Relaxed crystal structures

CaNi5Si2 (Immm), relaxed in r2SCAN:
{"group": "Immm", "cell": {"a": 3.544, "b": 6.53, "c": 9.132}, "sites": [["Ca", "2a", 0, 0, 0], ["Ni", "2d", 0.5, 0, 0.5], ["Ni", "8l", 0, 0.1876, 0.3491], ["Si", "4j", 0.5, 0, 0.2568]]}

SrCu2Si2 (I4/mmm), relaxed in PBEsol:
{"group": "I4/mmm", "cell": {"a": 4.138, "c": 9.823}, "sites": [["Sr", "2a", 0, 0, 0], ["Cu", "4d", 0, 0.5, 0.25], ["Si", "4e", 0, 0, 0.3753]]}

La2Pd3Si (Pmm2), relaxed in r2SCAN:
{"group": "Pmm2", "cell": {"a": 3.947, "b": 4.377, "c": 7.744}, "sites": [["La", "1a", 0, 0, 0], ["La", "1b", 0, 0.5, 0.4887], ["Pd", "1c", 0.5, 0, 0.3307], ["Pd", "1c", 0.5, 0, 0.6805], ["Pd", "1d", 0.5, 0.5, 0.1241], ["Si", "1d", 0.5, 0.5, 0.8129]]}

La2Pd3Si (R-3m), relaxed in r2SCAN:
{"group": "R-3m", "cell": {"a": 5.693, "c": 12.549}, "sites": [["La", "6c", 0, 0, 0.3773], ["Pd", "9d", 0.5, 0, 0.5], ["Si", "3a", 0, 0, 0]]}

Sc3Zr2N4 (R-3m), relaxed in r2SCAN:
{"group": "R-3m", "cell": {"a": 3.219, "c": 39.654}, "sites": [["Sc", "3a", 0, 0, 0], ["Sc", "6c", 0, 0, 0.2034], ["Zr", "6c", 0, 0, 0.3998], ["N", "6c", 0, 0, 0.1001], ["N", "6c", 0, 0, 0.3008]]}

Sc3Zr2N4 (C2/m), relaxed in r2SCAN:
{"group": "I2/m", "cell": {"a": 7.213, "b": 4.529, "c": 7.216, "beta": 89.72}, "sites": [["Sc", "2a", 0, 0, 0], ["Sc", "4i", 0.3878, 0, 0.1875], ["Zr", "4i", 0.1876, 0, 0.6093], ["N", "4i", 0.7006, 0, 0.0985], ["N", "4i", 0.0989, 0, 0.2986]]}

CaNi5Si2 (I4/mmm), relaxed in r2SCAN:
{"group": "I4/mmm", "cell": {"a": 3.843, "c": 13.395}, "sites": [["Ca", "2a", 0, 0, 0], ["Ni", "2b", 0, 0, 0.5], ["Ni", "8g", 0, 0.5, 0.1515], ["Si", "4e", 0, 0, 0.2521]]}
